Relaxed structures from a DFT study of interstitial Cu in B4C (Cm)

They can include metastable forms and reference structures, such as a clean host or a free molecule. Learned potentials proposed many of the starting structures, and made any amorphous part.

A periodic cell (B96C24Cu, charge +1), relaxed in DD-RSH-CAM:
121
Lattice="-4.8622 0 8.8409 -8.7521 -5.594 -0.0004 8.7521 -5.594 0.0004" pbc="T T T"
B -4.372 -2.797 0.005
B 0.87 -9.736 0.525
B 0.87 -7.045 0.524
B 5.249 -6.954 0.531
B -3.459 -6.942 0.512
B -3.502 -4.233 0.531
B 0.843 -4.199 0.503
B 5.294 -4.244 0.513
B 0.843 -1.394 0.504
B -1.975 -9.286 1.346
B -1.974 -7.498 1.343
B -6.346 -6.386 1.336
B 2.408 -4.806 1.332
B -2 -1.898 1.349
B -0.567 -10.261 1.434
B 3.812 -7.488 1.44
B -4.848 -7.41 1.424
B -0.568 -6.516 1.436
B 2.374 -6.543 1.359
B -0.586 -4.699 1.435
B -6.376 -4.649 1.356
B 3.904 -3.773 1.426
B -4.941 -3.694 1.443
B -2.002 -3.698 1.352
B -0.587 -0.889 1.438
Cu 2.187 -2.798 1.523
B 0.938 -9.744 2.281
B -7.863 -6.956 2.313
B -3.392 -6.956 2.286
B 0.937 -7.035 2.281
B 5.322 -6.964 2.281
B -3.431 -4.22 2.281
B 0.889 -4.229 2.313
B 5.359 -4.229 2.287
B -2.525 -8.389 2.8
B -6.941 -5.562 2.807
B 1.811 -5.624 2.806
B -2.564 -2.795 2.799
B -4.304 -8.388 2.921
B -8.745 -5.561 2.922
B 0.006 -5.623 2.921
B -4.353 -2.795 2.915
C 1.077 -8.389 3.113
C -3.29 -5.591 3.111
C 5.462 -5.594 3.111
C 1.037 -2.796 3.162
B -0.26 -8.391 3.606
B -4.639 -5.583 3.583
B 4.113 -5.602 3.583
B -0.312 -2.796 3.597
C -1.603 -8.39 4.099
C -5.984 -5.588 4.083
C 2.767 -5.596 4.083
C -1.642 -2.796 4.102
C -5.071 -8.39 4.396
B -11.182 -5.594 4.433
C -9.461 -5.585 4.406
B -2.429 -5.593 4.433
C -0.708 -5.601 4.406
B -6.803 -2.797 4.428
C -5.079 -2.796 4.401
B -6.808 -8.391 4.452
B -5.932 -6.95 4.946
B 2.82 -4.237 4.947
B -1.562 -9.75 4.957
B -1.561 -7.031 4.957
B 2.818 -6.954 4.95
B -5.935 -4.232 4.951
B -1.562 -4.16 4.957
B -1.562 -1.433 4.957
B -4.426 -9.293 5.763
B -4.424 -7.493 5.76
B -8.804 -6.494 5.77
B -0.054 -6.496 5.771
B -8.805 -4.696 5.768
B -0.05 -4.697 5.768
B -4.431 -3.698 5.767
B -4.429 -1.899 5.764
B -3.001 -10.274 5.861
B -7.374 -7.478 5.865
B 1.374 -7.478 5.86
B -3.002 -6.502 5.862
B -3.003 -4.684 5.864
B -7.38 -3.703 5.862
B 1.377 -3.704 5.868
B -3.005 -0.904 5.867
B -1.482 -9.76 6.702
B -5.854 -6.967 6.692
B -1.484 -7.02 6.701
B 2.892 -6.963 6.697
B -5.862 -4.221 6.697
B -1.482 -4.173 6.702
B 2.896 -4.218 6.692
B -1.483 -1.419 6.702
B -4.979 -8.39 7.208
B -9.362 -5.59 7.22
B -0.61 -5.596 7.221
B -5 -2.795 7.207
B -6.764 -8.389 7.33
B -11.159 -5.583 7.333
B -2.406 -5.602 7.334
B -6.786 -2.795 7.335
C -1.346 -8.39 7.526
C -5.722 -5.599 7.514
C 3.031 -5.586 7.515
C -1.329 -2.796 7.527
B -2.703 -2.796 7.907
B -2.695 -8.39 7.987
B -7.071 -5.579 7.973
B 1.682 -5.608 7.974
C -4.037 -8.39 8.496
C -8.403 -5.583 8.5
C 0.35 -5.602 8.5
C -4.036 -2.795 8.481
B -4.875 -11.165 8.839
B -9.184 -8.392 8.828
C -7.478 -8.39 8.814
C -11.891 -5.573 8.815
B -4.875 -5.618 8.838
C -3.139 -5.615 8.815
C -7.51 -2.797 8.825

A periodic cell (B96C24Cu, net moment 1 μB), relaxed in DD-RSH-CAM:
121
Lattice="-4.8622 0 8.8409 -8.7521 -5.594 -0.0004 8.7521 -5.594 0.0004" pbc="T T T"
B 0.87 -9.744 0.509
B 0.871 -7.038 0.513
B 5.245 -6.955 0.52
B -3.457 -6.945 0.504
B -3.508 -4.233 0.52
B 0.81 -4.169 0.5
B 5.293 -4.241 0.502
B 0.818 -1.424 0.5
B -1.963 -9.284 1.345
B -1.958 -7.505 1.345
B 2.37 -6.534 1.349
B -6.347 -6.397 1.314
B 2.404 -4.79 1.309
B -6.381 -4.655 1.341
B -2.009 -3.701 1.343
B -2.006 -1.9 1.34
B -0.565 -10.258 1.429
B 3.806 -7.486 1.428
B -4.832 -7.402 1.414
B -0.566 -6.522 1.436
B -0.597 -4.707 1.429
B 3.915 -3.779 1.414
B -4.949 -3.695 1.431
B -0.593 -0.888 1.433
Cu 2.224 -2.796 1.54
B -3.379 -9.823 2.275
B 0.938 -9.745 2.265
B -7.869 -6.962 2.304
B -3.376 -6.958 2.276
B 0.937 -7.034 2.268
B 5.317 -6.965 2.271
B -3.438 -4.22 2.271
B 0.88 -4.222 2.302
B -2.523 -8.391 2.793
B -6.939 -5.565 2.787
B 1.813 -5.62 2.788
B -2.571 -2.796 2.789
B -4.314 -8.391 2.903
B -8.743 -5.565 2.915
B 0.008 -5.618 2.916
B -4.361 -2.795 2.904
C 1.08 -8.39 3.091
C -3.29 -5.59 3.102
C 5.465 -5.596 3.103
C 1.028 -2.796 3.162
B -0.272 -8.391 3.547
B -4.64 -5.59 3.569
B 4.115 -5.6 3.571
B -0.315 -2.795 3.612
C -1.599 -8.39 4.091
C -5.986 -5.59 4.068
C 2.767 -5.595 4.068
C -1.653 -2.796 4.092
B -6.811 -8.39 4.444
C -5.069 -8.39 4.385
B 1.937 -8.392 4.411
C -9.462 -5.582 4.397
B -2.432 -5.589 4.428
C -0.711 -5.602 4.399
C -5.086 -2.797 4.39
B -2.431 -0.004 4.428
B -1.564 -9.749 4.945
B -5.936 -6.951 4.936
B -1.564 -7.031 4.946
B 2.811 -6.956 4.935
B -5.941 -4.231 4.936
B 2.817 -4.236 4.935
B -1.57 -4.154 4.958
B -1.569 -1.438 4.956
B -4.427 -9.293 5.754
B -4.425 -7.494 5.75
B 1.36 -7.478 5.839
B -8.814 -6.499 5.762
B -0.062 -6.492 5.76
B -8.812 -4.698 5.753
B -0.06 -4.691 5.766
B -7.394 -3.704 5.842
B -4.438 -3.696 5.761
B -4.435 -1.901 5.757
B -3.003 -10.277 5.85
B -7.377 -7.479 5.857
B -3.005 -6.5 5.851
B -3.009 -4.68 5.859
B 1.374 -3.703 5.86
B -3.01 -0.908 5.862
B -1.488 -9.763 6.69
B -5.855 -6.966 6.682
B -1.489 -7.015 6.692
B 2.878 -6.965 6.679
B -5.876 -4.219 6.681
B -1.494 -4.155 6.708
B 2.896 -4.219 6.681
B -1.494 -1.436 6.704
B -4.979 -8.39 7.197
B -9.368 -5.596 7.207
B -0.617 -5.589 7.211
B -5.02 -2.794 7.191
B -6.762 -8.389 7.322
B -11.164 -5.592 7.32
B -2.414 -5.594 7.323
B -6.803 -2.794 7.31
C -1.349 -8.389 7.515
C -5.729 -5.598 7.504
C 3.023 -5.587 7.504
C -1.357 -2.79 7.532
B -2.698 -8.389 7.972
B -7.078 -5.577 7.958
B 1.675 -5.609 7.962
B -2.668 -2.812 8.192
C -4.038 -8.389 8.487
C -8.408 -5.582 8.489
C 0.345 -5.603 8.491
C -4.112 -2.798 8.465
B -9.162 -8.389 8.801
C -7.46 -8.388 8.807
B -0.487 -8.392 8.836
C -11.901 -5.581 8.8
B -4.884 -5.61 8.835
C -3.15 -5.609 8.805
B 3.87 -5.581 8.833
C -7.516 -2.798 8.811

A periodic cell (B96C24Cu, charge -1), relaxed in DD-RSH-CAM:
121
Lattice="-4.8622 0 8.8409 -8.7521 -5.594 -0.0004 8.7521 -5.594 0.0004" pbc="T T T"
B 4.372 -8.359 0.008
Cu -0.986 -8.761 0.096
B 0.922 -9.77 0.52
B 0.895 -6.984 0.502
B 5.241 -6.957 0.528
B -3.63 -6.783 0.54
B -3.506 -4.162 0.508
B 0.859 -4.16 0.486
B 0.889 -1.443 0.506
B 5.262 -4.325 0.584
B -2.023 -7.452 1.313
B -6.359 -6.504 1.331
B 2.387 -6.473 1.333
B -6.348 -4.694 1.336
B 2.378 -4.679 1.295
B -1.999 -3.678 1.336
B -1.999 -1.887 1.343
B -4.946 -7.5 1.422
B 3.803 -7.467 1.443
B -0.574 -6.474 1.448
B -0.578 -4.67 1.408
B -4.941 -3.677 1.437
B 3.834 -3.72 1.381
B -0.55 -0.925 1.428
B -0.547 -10.343 1.507
B -2.077 -9.518 1.505
B 0.948 -4.162 2.232
B -3.442 -6.961 2.262
B 0.955 -7.001 2.255
B 5.317 -6.969 2.282
B 5.244 -4.274 2.325
B -7.776 -4.174 2.276
B -3.424 -4.203 2.263
B 0.965 -1.425 2.255
B -2.559 -8.42 2.762
B -6.904 -5.591 2.774
B 1.825 -5.573 2.767
B -2.554 -2.786 2.792
B -4.348 -8.4 2.879
B -8.688 -5.61 2.923
B 0.036 -5.569 2.889
B -4.355 -2.79 2.916
C 1.083 -8.38 3.085
C -3.273 -5.582 3.087
C 1.089 -2.8 3.054
C 5.442 -5.646 3.151
B -4.617 -5.553 3.538
B -0.253 -2.791 3.547
B -0.268 -8.377 3.552
B 4.102 -5.588 3.594
C -5.955 -5.552 4.04
C -1.608 -8.37 4.06
C 2.75 -5.582 4.064
C -1.588 -2.778 4.073
C -5.061 -8.385 4.334
B -6.778 -8.376 4.351
B 1.946 -8.375 4.422
B -11.162 -5.598 4.424
C -9.437 -5.58 4.396
B -2.406 -5.573 4.397
C -0.682 -5.569 4.382
C -5.081 -2.78 4.405
B -1.55 -9.737 4.926
B -1.534 -7.007 4.917
B -5.883 -6.93 4.851
B 2.823 -4.223 4.908
B -1.547 -4.137 4.936
B -1.532 -1.428 4.949
B 2.808 -6.933 4.95
B -5.94 -4.22 4.951
B -4.411 -9.293 5.711
B -4.382 -7.472 5.665
B -7.329 -7.429 5.721
B -2.988 -10.275 5.832
B -8.776 -6.462 5.756
B -2.975 -6.484 5.809
B -0.038 -6.472 5.752
B -8.796 -4.673 5.755
B -2.999 -4.667 5.834
B -0.042 -4.673 5.753
B -4.448 -3.695 5.776
B 1.386 -3.668 5.798
B -4.436 -1.884 5.772
B 1.375 -7.465 5.852
B -7.38 -3.686 5.853
B -2.986 -0.906 5.857
B -5.774 -6.903 6.562
B -1.479 -9.749 6.675
B -10.213 -7.004 6.696
B -1.474 -7 6.663
B 2.869 -6.94 6.711
B -5.907 -4.241 6.726
B -1.48 -4.152 6.685
B 2.898 -4.196 6.654
B -6.776 -8.26 7.135
B -4.923 -8.34 7.086
B -9.354 -5.556 7.227
B -0.617 -5.587 7.203
B -4.998 -2.791 7.209
B -11.148 -5.584 7.31
B -2.412 -5.582 7.298
B -6.793 -2.786 7.333
C -1.313 -8.369 7.493
C -5.851 -5.631 7.507
C 2.964 -5.557 7.541
C -1.321 -2.785 7.522
B -2.649 -8.374 7.951
B -2.662 -2.79 8.006
B -7.223 -6.103 8.071
B 1.632 -5.424 8.152
C -7.467 -7.646 8.448
C -3.972 -8.353 8.464
C 0.268 -5.646 8.506
C -8.494 -5.454 8.547
C -4.022 -2.793 8.478
B -9.065 -8.363 8.774
C -11.876 -5.592 8.8
B -4.92 -5.596 8.797
C -3.146 -5.579 8.785
C -7.508 -2.773 8.825
B -4.849 -0.013 8.829

A periodic cell (B96C24Cu, charge +3), relaxed in DD-RSH-CAM:
121
Lattice="-4.8622 0 8.8409 -8.7521 -5.594 -0.0004 8.7521 -5.594 0.0004" pbc="T T T"
B 0.876 -9.761 0.513
B -3.503 -6.969 0.511
B 0.88 -7.047 0.511
B 5.2 -6.948 0.52
B -3.551 -4.26 0.514
B 0.894 -4.174 0.508
B 5.251 -4.243 0.513
B 0.899 -1.442 0.507
B -1.995 -9.303 1.332
B -1.995 -7.506 1.328
B -6.355 -6.504 1.336
B 2.378 -6.509 1.34
B -6.375 -4.703 1.337
B 2.394 -4.707 1.336
B -2.051 -3.769 1.294
B -2.052 -1.847 1.297
B -0.567 -10.277 1.425
B -4.94 -7.493 1.419
B 3.791 -7.493 1.435
B -0.567 -6.526 1.427
B -0.573 -4.733 1.399
B -4.961 -3.715 1.435
B 3.812 -3.717 1.423
B -0.569 -0.886 1.402
B 0.951 -9.764 2.266
B -7.75 -7.012 2.294
B -3.426 -6.98 2.257
B 0.951 -7.04 2.264
B 5.301 -6.968 2.28
B -3.451 -4.242 2.275
B 0.997 -4.195 2.3
B 5.327 -4.23 2.258
Cu -0.628 -2.813 2.415
B -2.548 -8.401 2.778
B -6.924 -5.582 2.794
B 1.826 -5.626 2.794
B -4.338 -8.401 2.888
B -8.719 -5.583 2.901
B 0.032 -5.627 2.904
B -4.387 -2.81 2.921
B -2.611 -2.807 2.865
C 1.085 -8.402 3.089
C -3.3 -5.615 3.085
C 5.451 -5.596 3.088
C 1.081 -2.802 3.131
B -0.263 -8.402 3.559
B -4.645 -5.603 3.559
B 4.105 -5.606 3.559
C -1.605 -8.402 4.068
C -5.983 -5.595 4.079
C 2.766 -5.614 4.079
C -1.578 -2.814 4.146
B -6.742 -8.403 4.405
C -5.04 -8.4 4.385
C -9.463 -5.579 4.371
B -2.443 -5.625 4.4
C -0.712 -5.626 4.372
B 6.312 -5.589 4.399
B -6.81 -2.809 4.413
C -5.089 -2.807 4.402
B 0.126 -2.775 4.64
B -1.562 -9.755 4.93
B -1.559 -7.049 4.928
B 2.815 -6.97 4.945
B -5.92 -6.944 4.927
B 2.827 -4.269 4.928
B -5.934 -4.24 4.942
B -1.569 -4.201 4.933
B -1.567 -1.422 4.933
B -4.434 -9.311 5.748
B -4.432 -7.499 5.749
B -8.847 -6.509 5.715
B -0.041 -6.513 5.745
B -8.793 -4.701 5.741
B -0.096 -4.709 5.716
B -3.003 -10.292 5.84
B -7.372 -7.504 5.821
B 1.375 -7.495 5.845
B -3.001 -6.514 5.844
B -3.018 -4.697 5.845
B -7.377 -3.714 5.845
B -4.434 -3.709 5.765
B 1.373 -3.703 5.823
B -4.435 -1.912 5.764
B -3.016 -0.923 5.845
B -1.476 -9.777 6.685
B -5.854 -6.963 6.694
B -1.471 -7.028 6.682
B 2.886 -6.981 6.693
B -5.865 -4.229 6.69
B -1.499 -4.185 6.695
B 2.893 -4.245 6.693
B -1.502 -1.432 6.694
B -5.009 -8.401 7.21
B -9.358 -5.615 7.208
B -0.603 -5.597 7.204
B -4.987 -2.808 7.215
B -6.799 -8.402 7.33
B -11.157 -5.607 7.321
B -2.406 -5.604 7.32
B -6.788 -2.809 7.325
C -1.352 -8.397 7.507
C -5.733 -5.604 7.51
C 3.019 -5.604 7.509
C -1.346 -2.808 7.494
B -2.704 -8.404 7.982
B -7.072 -5.585 8.008
B 1.679 -5.623 8.006
B -2.693 -2.809 7.977
C -4.052 -8.405 8.482
C -8.422 -5.608 8.492
C 0.33 -5.601 8.494
C -4.03 -2.808 8.5
C -7.516 -8.402 8.806
C -11.876 -5.605 8.808
B -4.845 -5.611 8.818
C -3.124 -5.603 8.807
B -9.249 -2.807 8.834
C -7.524 -2.808 8.812
B -0.488 -2.81 8.828
B -4.846 -0.01 8.817

A periodic cell (B96C24Cu, charge +2, net moment 1 μB), relaxed in DD-RSH-CAM:
121
Lattice="-4.8622 0 8.8409 -8.7521 -5.594 -0.0004 8.7521 -5.594 0.0004" pbc="T T T"
B 0.875 -9.757 0.515
B -3.505 -6.968 0.515
B 0.879 -7.048 0.515
B 5.201 -6.95 0.519
B -3.548 -4.259 0.516
B 0.898 -4.179 0.512
B 5.251 -4.242 0.514
B 0.903 -1.437 0.511
B -1.993 -9.301 1.329
B -1.994 -7.506 1.327
B -6.353 -6.495 1.335
B 2.378 -6.516 1.34
B -6.375 -4.695 1.338
B 2.397 -4.716 1.335
B -2.06 -3.758 1.288
B -2.061 -1.86 1.289
B -0.566 -10.276 1.424
B -4.94 -7.493 1.426
B 3.792 -7.497 1.439
B -0.565 -6.528 1.426
B -0.569 -4.741 1.402
B -4.959 -3.712 1.44
B 3.813 -3.717 1.428
B -0.566 -0.875 1.404
B 0.947 -9.765 2.27
B -7.738 -7.006 2.293
B -3.423 -6.98 2.261
B 0.949 -7.039 2.269
B 5.303 -6.973 2.284
B -3.447 -4.238 2.281
B 1.009 -4.202 2.297
B 5.33 -4.23 2.26
Cu -0.611 -2.809 2.346
B -2.545 -8.402 2.777
B -6.921 -5.58 2.793
B 1.83 -5.628 2.794
B -4.331 -8.403 2.896
B -8.722 -5.589 2.904
B 0.029 -5.623 2.905
B -4.372 -2.809 2.926
B -2.592 -2.807 2.861
C 1.082 -8.402 3.094
C -3.298 -5.613 3.088
C 5.453 -5.597 3.09
C 1.118 -2.805 3.141
B -0.264 -8.402 3.57
B -4.643 -5.603 3.562
B 4.108 -5.606 3.562
C -1.608 -8.402 4.071
C -5.98 -5.593 4.08
C 2.771 -5.616 4.08
C -1.531 -2.808 4.162
B -6.71 -8.404 4.387
C -5.024 -8.4 4.398
C -9.467 -5.583 4.382
B -2.443 -5.617 4.411
C -0.714 -5.622 4.383
B 6.308 -5.595 4.411
B -6.807 -2.81 4.416
C -5.084 -2.807 4.408
B 0.09 -2.794 4.396
B -1.566 -9.755 4.936
B -1.562 -7.049 4.934
B 2.816 -6.97 4.949
B -5.919 -6.947 4.932
B 2.834 -4.265 4.932
B -5.932 -4.24 4.947
B -1.59 -4.188 4.952
B -1.591 -1.43 4.951
B -8.843 -6.492 5.716
B -8.801 -4.695 5.75
B -0.089 -4.724 5.718
B -4.431 -9.309 5.76
B -7.39 -7.508 5.803
B -4.432 -7.497 5.759
B 1.373 -7.496 5.847
B -0.049 -6.518 5.753
B -7.378 -3.715 5.847
B -4.433 -3.709 5.773
B 1.363 -3.704 5.806
B -4.434 -1.91 5.771
B -3.005 -10.288 5.851
B -3.004 -6.517 5.853
B -3.019 -4.707 5.856
B -3.019 -0.91 5.857
B -1.481 -9.772 6.688
B -5.868 -6.968 6.69
B -1.479 -7.032 6.686
B 2.883 -6.981 6.697
B -5.867 -4.23 6.695
B -1.497 -4.189 6.695
B 2.884 -4.241 6.688
B -1.498 -1.427 6.693
B -5.015 -8.401 7.21
B -9.358 -5.607 7.204
B -0.604 -5.603 7.203
B -4.991 -2.808 7.22
B -6.81 -8.403 7.316
B -11.155 -5.601 7.324
B -2.403 -5.611 7.324
B -6.794 -2.81 7.324
C -1.362 -8.401 7.514
C -5.736 -5.608 7.512
C 3.017 -5.602 7.512
C -1.348 -2.808 7.5
B -2.715 -8.402 7.977
B -7.077 -5.593 8.005
B 1.675 -5.617 8.005
B -2.694 -2.808 7.975
C -4.058 -8.401 8.486
C -8.425 -5.608 8.494
C 0.328 -5.602 8.495
C -4.03 -2.807 8.504
C -7.518 -8.401 8.803
C -11.873 -5.596 8.81
B -4.846 -5.613 8.821
C -3.12 -5.611 8.81
B -9.255 -2.809 8.836
C -7.54 -2.807 8.802
B -0.49 -2.809 8.831
B -4.847 -0.006 8.821

A periodic cell (B96C24Cu, net moment 1 μB), relaxed in HSE06:
121
Lattice="-4.8622 0 8.8409 -8.7521 -5.594 -0.0004 8.7521 -5.594 0.0004" pbc="T T T"
B 0.919 -9.745 0.503
B 0.873 -7.027 0.516
B 5.184 -6.965 0.501
B -3.505 -6.946 0.512
B -3.502 -4.24 0.512
B 0.869 -4.158 0.522
B 5.196 -4.22 0.498
B 0.92 -1.442 0.502
B -1.973 -9.194 1.323
B -6.339 -6.484 1.347
B 2.369 -6.495 1.343
B -6.336 -4.706 1.346
B 2.369 -4.694 1.344
B -1.976 -1.99 1.316
B -0.457 -10.201 1.412
B -4.941 -7.463 1.425
B -2.007 -7.45 1.352
B 3.779 -7.508 1.428
B -0.569 -6.494 1.424
B -0.571 -4.693 1.426
B -4.94 -3.727 1.432
B -2.006 -3.736 1.353
B 3.784 -3.684 1.426
B -0.458 -0.984 1.412
Cu 6.601 -5.593 1.539
B -3.497 -9.757 2.302
B -7.755 -7.024 2.275
B -3.447 -6.951 2.267
B 0.938 -7.018 2.266
B -7.755 -4.163 2.275
B -3.442 -4.237 2.267
B 0.936 -4.172 2.272
B -3.501 -1.428 2.302
B -2.573 -8.361 2.791
B -6.899 -5.592 2.792
B 1.803 -5.595 2.788
B -2.57 -2.825 2.788
B -4.378 -8.363 2.912
B -8.691 -5.594 2.9
B 0.013 -5.597 2.9
B -4.374 -2.825 2.914
C 1.084 -8.387 3.101
C -3.302 -5.593 3.091
C 1.086 -2.8 3.102
C 5.41 -5.593 3.158
B -0.265 -8.386 3.568
B -4.65 -5.595 3.553
B 4.064 -5.592 3.606
B -0.263 -2.803 3.569
C -1.611 -8.387 4.068
C -5.978 -5.593 4.094
C 2.727 -5.593 4.089
C -1.611 -2.797 4.067
C -5.08 -8.38 4.407
B 1.947 -8.385 4.426
B -11.184 -5.596 4.445
C -9.443 -5.592 4.388
B -2.437 -5.594 4.409
C -0.708 -5.59 4.392
C -5.084 -2.799 4.407
B 1.95 -2.803 4.425
B -1.559 -9.75 4.934
B -5.937 -6.954 4.947
B -1.56 -7.025 4.932
B -5.933 -4.23 4.945
B -1.566 -4.159 4.935
B -1.553 -1.438 4.935
B 2.807 -6.949 4.96
B 2.814 -4.236 4.956
B -8.8 -4.693 5.749
B -4.435 -9.296 5.77
B -7.377 -7.485 5.847
B -4.436 -7.495 5.763
B -8.798 -6.493 5.753
B -3.014 -6.503 5.837
B -0.059 -6.49 5.759
B -3.016 -4.685 5.837
B -0.061 -4.695 5.759
B -7.376 -3.703 5.848
B -4.434 -3.69 5.763
B -4.437 -1.889 5.771
B -2.999 -10.279 5.855
B 1.368 -7.479 5.858
B 1.371 -3.708 5.856
B -2.996 -0.909 5.859
B -1.48 -9.763 6.679
B -5.869 -6.971 6.693
B -1.499 -7.017 6.675
B 2.878 -6.95 6.71
B -5.864 -4.215 6.691
B -1.503 -4.171 6.678
B 2.881 -4.235 6.704
B -1.476 -1.42 6.68
B -4.998 -8.396 7.21
B -9.354 -5.591 7.192
B -0.647 -5.592 7.185
B -4.996 -2.789 7.21
B -6.794 -8.395 7.318
B -11.135 -5.593 7.32
B -2.427 -5.596 7.307
B -6.792 -2.797 7.321
C -1.355 -8.395 7.503
C -5.728 -5.593 7.512
C 3.011 -5.588 7.539
C -1.355 -2.791 7.502
B -2.702 -8.374 7.959
B -7.075 -5.592 7.971
B -2.701 -2.812 7.962
B 1.705 -5.607 8.215
C -4.032 -8.38 8.49
C -8.415 -5.592 8.486
C 0.254 -5.595 8.464
C -4.031 -2.806 8.491
B -9.255 -8.375 8.83
C -7.521 -8.376 8.808
B -13.533 -5.593 8.8
C -11.831 -5.591 8.808
B -4.861 -5.593 8.833
C -3.137 -5.589 8.814
B -9.259 -2.814 8.833
C -7.524 -2.81 8.81
